Relaxed surfaces of Ga4SnSb2Te (I-4)

Miller indices refer to the conventional cell with roughly a = 6.1 Å, c = 12.3 Å. A slab's termination, or an adsorbate's site, needn't be the most stable one. Unless it was free, the lattice is the bulk crystal's, which may come from another functional.

A (102) slab (20 Ga, 10 Sb, 5 Sn and 5 Te atoms), relaxed in r2SCAN+rVV10 with the first 8 atoms held:
40
Lattice="6.16 0 0 0 17.3465 0 0 0 23.1115" pbc="T T F"
Sb 0 4.298 11.543
Ga 4.563 6.4 11.506
Te 0 8.635 11.543
Sn 0 12.972 11.543
Ga 4.677 15.103 11.476
Sb 0 17.308 11.543
Ga 4.641 2.141 11.635
Ga 4.599 10.895 11.555
Sn 0.379 17.33 6.698
Sb 0.214 8.652 6.9
Sb 0.204 4.32 6.989
Te 0.067 12.943 7.144
Ga 5.154 2.068 7.623
Ga 5.046 6.498 7.69
Ga 5.08 15.366 7.706
Ga 5.002 10.663 7.772
Ga 1.536 8.576 9.227
Ga 1.372 17.272 9.218
Ga 1.488 4.389 9.317
Te 3.062 2.118 9.392
Sn 3.069 6.467 9.356
Sb 2.991 10.798 9.42
Ga 1.537 13.019 9.434
Sb 3.052 15.187 9.379
Sn 3.02 2.11 13.693
Ga 1.576 4.269 13.68
Sb 3.021 6.493 13.692
Sb 3.092 10.77 13.737
Ga 1.438 12.859 13.739
Te 3.045 15.134 13.683
Ga 1.463 0.025 13.781
Ga 1.465 8.659 13.963
Ga 4.999 2.007 15.338
Ga 5.021 6.671 15.396
Ga 5.118 10.662 15.444
Ga 5.137 15.136 15.378
Te 0.081 4.298 15.937
Sb 0.196 12.948 16.097
Sb 0.239 17.287 16.168
Sn 0.335 8.607 16.413

A (100) slab (16 Ga, 8 Sb, 4 Sn and 4 Te atoms), relaxed in r2SCAN+rVV10:
32
Lattice="6.16 0 0 0 12.2114 0 0 0 26.7142" pbc="T T F"
Ga 0.592 1.221 8.085
Sn 3.562 5.554 8.249
Ga 5.264 11.434 8.229
Te 0.079 9.064 8.662
Sb 2.889 0.142 8.877
Sb 5.782 3.495 8.94
Ga 1.769 4.731 10.143
Ga 4.51 7.329 10.099
Ga 4.559 1.605 10.418
Ga 1.497 10.624 10.392
Sb 3.131 9.02 11.718
Sb 0.077 6.072 11.761
Sn 6.093 12.193 11.817
Te 3.007 3.085 11.994
Ga 1.652 7.505 13.287
Ga 4.484 10.73 13.261
Ga 1.428 1.399 13.427
Ga 4.756 4.624 13.454
Te 0.073 9.191 14.72
Sn 3.147 6.087 14.898
Sb 6.109 2.914 14.996
Sb 3.003 12.177 14.953
Ga 1.583 4.518 16.322
Ga 4.681 7.711 16.296
Ga 4.73 1.223 16.615
Ga 1.311 10.836 16.571
Sb 0.191 6.248 17.837
Sb 3.458 9.6 17.774
Te 3.001 2.958 18.053
Ga 3.976 5.328 18.485
Sn 5.678 11.66 18.465
Ga 2.488 7.327 18.629

A (102) slab (40 Ga, 20 Sb, 10 Sn and 10 Te atoms), relaxed in r2SCAN+rVV10 with the first 32 atoms held:
80
Lattice="12.32 0 0 0 17.3465 0 0 0 25.1212" pbc="T T F"
Ga 1.483 8.511 11.347
Ga 7.643 8.511 11.347
Ga 1.597 17.214 11.318
Ga 7.757 17.214 11.318
Sb 3.08 2.072 11.384
Sb 9.24 2.072 11.384
Sb 3.08 6.409 11.384
Sb 9.24 6.409 11.384
Te 3.08 10.746 11.384
Te 9.24 10.746 11.384
Ga 1.519 13.006 11.396
Ga 7.679 13.006 11.396
Sn 3.08 15.082 11.384
Sn 9.24 15.082 11.384
Ga 1.561 4.251 11.476
Ga 7.721 4.251 11.476
Ga 4.677 6.353 13.486
Ga 10.837 6.353 13.486
Ga 4.563 14.997 13.516
Ga 10.723 14.997 13.516
Ga 4.599 2.145 13.564
Ga 10.759 2.145 13.564
Sn 0 4.221 13.553
Sn 6.16 4.221 13.553
Sb 0 8.558 13.553
Sb 6.16 8.558 13.553
Ga 4.641 10.737 13.645
Ga 10.801 10.737 13.645
Sb 0 12.895 13.553
Sb 6.16 12.895 13.553
Te 0 17.231 13.553
Te 6.16 17.231 13.553
Ga 8.578 10.709 8.361
Sn 0.437 8.584 8.798
Sn 6.504 8.631 8.872
Sb 6.509 17.245 8.917
Sb 6.397 12.843 9.039
Sb 0.229 12.937 9.035
Sb 0.301 17.224 8.96
Te 6.312 4.164 9.091
Te 0.121 4.207 9.152
Ga 11.161 10.696 9.343
Ga 5.074 1.889 9.733
Ga 5.143 6.502 9.71
Ga 11.269 6.617 9.717
Ga 5.102 10.67 9.675
Ga 11.228 15.107 9.717
Ga 5.094 15.156 9.696
Ga 11.262 1.916 9.758
Te 3.1 6.407 15.637
Sb 3.07 2.075 15.738
Ga 7.701 4.264 15.66
Ga 7.7 8.483 15.722
Sn 9.199 10.627 15.711
Sn 2.997 10.683 15.698
Ga 1.557 12.85 15.711
Ga 7.798 12.841 15.683
Sb 3.012 15.085 15.703
Sb 9.223 15.09 15.719
Sb 9.281 2.102 15.755
Ga 1.431 4.207 15.771
Te 9.354 6.385 15.757
Ga 1.443 8.576 15.825
Ga 1.487 17.278 15.963
Ga 7.699 17.285 15.992
Ga 11.233 10.216 17.333
Ga 5.031 10.582 17.288
Ga 5.151 1.961 17.384
Ga 11.375 2.333 17.437
Ga 5.195 6.403 17.354
Ga 11.249 15.239 17.436
Ga 5.058 15.266 17.364
Te 0.052 12.763 17.921
Te 6.252 12.888 17.906
Sb 6.42 4.217 18.026
Sb 0.181 4.747 18.037
Sb 0.282 7.99 18.105
Sb 6.458 8.548 18.121
Sn 0.311 0.034 18.367
Sn 6.482 17.237 18.39

A (110) slab (12 Ga, 6 Sb, 3 Sn and 3 Te atoms), relaxed in r2SCAN+rVV10 with the first 8 atoms held:
24
Lattice="7.5002 0 0 -2.4409 7.0919 0 0 0 25.2502" pbc="T T F"
Ga 0.067 2.596 11.496
Sn 0 0 11.551
Sb 2.53 3.546 11.551
Ga 2.626 6.184 11.606
Sb 3.75 0 13.729
Te -1.22 3.546 13.729
Ga -1.226 6.293 13.703
Ga 3.681 2.657 13.754
Sn 2.735 3.319 6.74
Sb -2.26 7.023 7.023
Ga 0.441 2.459 7.717
Ga 3.023 5.775 7.687
Ga 3.668 2.799 9.209
Te 3.756 0.01 9.428
Sb 6.246 3.559 9.432
Ga -1.288 6.222 9.352
Sb 7.447 0.044 15.917
Sn 2.461 3.593 15.878
Ga 2.548 6.177 15.866
Ga 0.029 2.696 16.004
Ga 4.078 2.586 17.599
Ga -0.964 5.894 17.592
Te 1.386 7.048 18.182
Sb -1.03 3.383 18.379

A (121) slab (16 Ga, 8 Sb, 4 Sn and 4 Te atoms), relaxed in r2SCAN+rVV10 with the first 12 atoms held:
32
Lattice="7.5002 0 0 0.0888 11.4951 0 0 0 24.6661" pbc="T T F"
Ga 6.349 1.638 10.447
Te 3.75 0.825 10.808
Ga 4.963 5.751 11.085
Sn 2.53 4.932 11.48
Ga 3.844 9.788 11.872
Sb 1.309 9.039 12.152
Ga 2.463 2.55 12.515
Sb 7.5 1.651 12.823
Ga 1.378 6.57 13.135
Te 6.28 5.757 13.495
Ga 7.493 10.683 13.772
Sn 5.059 9.864 14.167
Sb 2.258 3.29 7.118
Ga 4.248 4.636 8.003
Te 1.102 7.387 8.032
Sn 7.105 0.029 8.394
Ga 3.651 7.018 8.447
Ga 1.913 1.234 8.75
Ga 1.308 4.876 9.099
Sb 6.296 4.117 9.542
Ga 0.158 9.289 9.754
Sb 5.161 8.273 10.16
Ga 6.447 3.292 14.761
Sb 3.697 2.561 14.906
Ga 5.225 7.487 15.272
Sb 2.746 6.516 15.449
Ga 3.457 11.491 15.365
Ga 1.874 4.106 16.14
Te 1.105 10.699 16.29
Ga 0.958 8.024 16.528
Sn 7.042 3.924 17.355
Sb 6.399 6.836 17.55

A (132) slab (24 Ga, 12 Sb, 6 Sn and 6 Te atoms), relaxed in r2SCAN+rVV10 with the first 16 atoms held:
48
Lattice="7.5002 0 0 2.6184 16.6454 0 0 0 24.0813" pbc="T T F"
Ga 2.463 3.118 10.924
Ga 1.378 7.185 10.887
Ga 7.493 11.347 10.852
Ga 6.374 15.458 10.977
Sb 7.5 2.28 11.374
Te 6.28 6.441 11.374
Sn 5.059 10.602 11.374
Sb 3.839 14.764 11.374
Ga 7.404 0.003 12.707
Ga 3.908 12.486 12.743
Ga 6.285 4.114 12.833
Ga 4.993 8.419 12.78
Sb 3.75 3.419 13.23
Sb 2.53 7.581 13.23
Te 8.809 11.742 13.23
Sn 7.589 15.904 13.23
Sn 9.737 16.486 7.168
Sb 4.808 8.204 7.354
Sb 6.092 4.068 7.458
Te 3.654 12.406 7.572
Ga 1.573 1.475 7.765
Ga 1.146 3.952 7.918
Ga 6.79 9.701 7.939
Ga 6.198 12.127 8.042
Ga 6.329 1.826 8.904
Ga 5.095 6.036 8.882
Ga 2.71 14.576 8.934
Ga 3.87 10.097 9.03
Sn 2.635 5.358 9.516
Sb 7.691 13.673 9.539
Te 3.708 1.121 9.57
Sb 8.837 9.472 9.588
Ga 2.488 5.347 14.629
Ga 4.069 1.183 14.675
Ga 7.577 13.768 14.69
Ga 1.562 9.468 14.802
Te 1.391 0.464 15.044
Sb 6.418 8.88 15.02
Sn 7.506 4.541 15.172
Sb 5.045 12.81 15.176
Ga 3.383 14.689 15.941
Ga 5.967 6.502 15.966
Ga 7.027 2.105 16.075
Ga 4.515 10.365 16.139
Te 3.561 6.352 16.95
Sb 8.58 14.587 17.1
Sb 5.108 0.729 17.15
Sn 2.509 9.161 17.358

A (110) slab (24 Ga, 12 Sb, 6 Sn and 6 Te atoms), relaxed in r2SCAN+rVV10:
48
Lattice="8.7116 0 0 0 12.2114 0 0 0 27.4578" pbc="T T F"
Sn 4.305 11.956 6.693
Sb 0.034 12.039 6.966
Ga 6.466 0.878 7.61
Ga 2.238 1.013 7.623
Sb 6.546 9.069 9.072
Ga 4.444 10.74 9.134
Te 2.18 9.173 9.222
Ga 8.639 10.704 9.302
Sb 2.201 3.057 9.358
Te 6.53 3.121 9.386
Ga 0.067 4.452 9.974
Ga 4.297 4.538 9.954
Sb 4.36 0.027 11.401
Sn 8.703 0.022 11.444
Ga 6.478 7.886 11.373
Ga 2.206 7.85 11.494
Ga 2.155 1.475 11.584
Sb 8.689 6.413 11.637
Ga 6.551 1.466 11.692
Sn 4.361 6.416 11.716
Te 2.18 3.195 13.716
Sb 6.537 3.18 13.716
Sb 2.174 9.285 13.742
Te 6.532 9.301 13.742
Ga 0.055 10.895 13.689
Ga 4.296 10.891 13.681
Ga 4.416 4.785 13.777
Ga 8.656 4.789 13.769
Sn 4.351 0.311 15.742
Sb 0.023 0.307 15.821
Ga 2.16 7.572 15.766
Ga 6.556 7.581 15.874
Ga 6.505 1.745 15.964
Sn 0.008 6.127 16.014
Ga 2.233 1.78 16.085
Sb 4.351 6.133 16.057
Ga 4.415 10.644 17.504
Ga 8.644 10.558 17.484
Te 2.182 9.227 18.071
Sb 6.51 9.163 18.099
Te 6.532 3.067 18.236
Ga 0.073 4.598 18.156
Ga 4.268 4.634 18.324
Sb 2.166 2.963 18.386
Ga 2.245 6.984 19.847
Ga 6.474 7.118 19.835
Sb 8.678 5.934 20.492
Sn 4.407 5.85 20.765
